Relaxed crystal structures

LiGaSe2 (I-42d), relaxed in r2SCAN:
{"group": "I-42d", "cell": {"a": 5.868, "c": 10.838}, "sites": [["Li", "4a", 0, 0, 0], ["Ga", "4b", 0, 0, 0.5], ["Se", "8d", 0.2689, 0.25, 0.125]]}

Li2GaAlTe4 (I-4), relaxed in r2SCAN:
{"group": "I-4", "cell": {"a": 6.383, "c": 11.826}, "sites": [["Li", "2a", 0, 0, 0], ["Li", "2c", 0, 0.5, 0.25], ["Ga", "2b", 0, 0, 0.5], ["Al", "2d", 0, 0.5, 0.75], ["Te", "8g", 0.2682, 0.2504, 0.1257]]}

LiGaTeS (Cc), relaxed in r2SCAN:
{"group": "Cc", "cell": {"a": 8.452, "b": 8.493, "c": 7.096, "beta": 129.22}, "sites": [["Li", "4a", 0.85, 0.0958, 0], ["Ga", "4a", 0.3961, 0.1395, 0.0007], ["Te", "4a", 0.2661, 0.1204, 0.2502], ["S", "4a", 0.7484, 0.1416, 0.2517]]}

Li2Ga2Te3S (C2), relaxed in r2SCAN:
{"group": "C2", "cell": {"a": 13.119, "b": 6.254, "c": 6.101, "beta": 119.53}, "sites": [["Li", "4c", 0.8921, 0.024, 0.1145], ["Ga", "4c", 0.8794, 0.478, 0.6454], ["Te", "4c", 0.7509, 0.7382, 0.7451], ["Te", "2b", 0, 0.7171, 0.5], ["S", "2a", 0, 0.2768, 0]]}

NaGaTeSe (Cc), relaxed in r2SCAN:
{"group": "Cc", "cell": {"a": 9.538, "b": 10.03, "c": 7.116, "beta": 135.7}, "sites": [["Na", "4a", 0.86, 0.1132, 0], ["Ga", "4a", 0.4165, 0.1342, 0.0476], ["Te", "4a", 0.3172, 0.0969, 0.3049], ["Se", "4a", 0.7664, 0.1587, 0.3049]]}

LiGaTeS (Pna21), relaxed in r2SCAN:
{"group": "Pna2_1", "cell": {"a": 6.764, "b": 8.483, "c": 6.857}, "sites": [["Li", "4a", 0.0547, 0.5952, 0.024], ["Ga", "4a", 0.0885, 0.1391, 0.9754], ["Te", "4a", 0.0758, 0.1206, 0.3573], ["S", "4a", 0.0856, 0.6417, 0.3742]]}

LiGaTeS (I212121), relaxed in r2SCAN:
{"group": "I2_12_12_1", "cell": {"a": 6.138, "b": 5.825, "c": 10.96}, "sites": [["Li", "4c", 0, 0.25, 0.161], ["Ga", "4c", 0, 0.25, 0.6339], ["Te", "4b", 0.25, 1.0067, 0], ["S", "4a", 0.7086, 0, 0.25]]}

LiGaTeS (Pna21), relaxed in r2SCAN:
{"group": "Pna2_1", "cell": {"a": 7.289, "b": 8.37, "c": 6.532}, "sites": [["Li", "4a", 0.1189, 0.6481, 0.976], ["Ga", "4a", 0.0584, 0.1137, 0.033], ["S", "4a", 0.058, 0.1145, 0.3869], ["Te", "4a", 0.1034, 0.6285, 0.401]]}
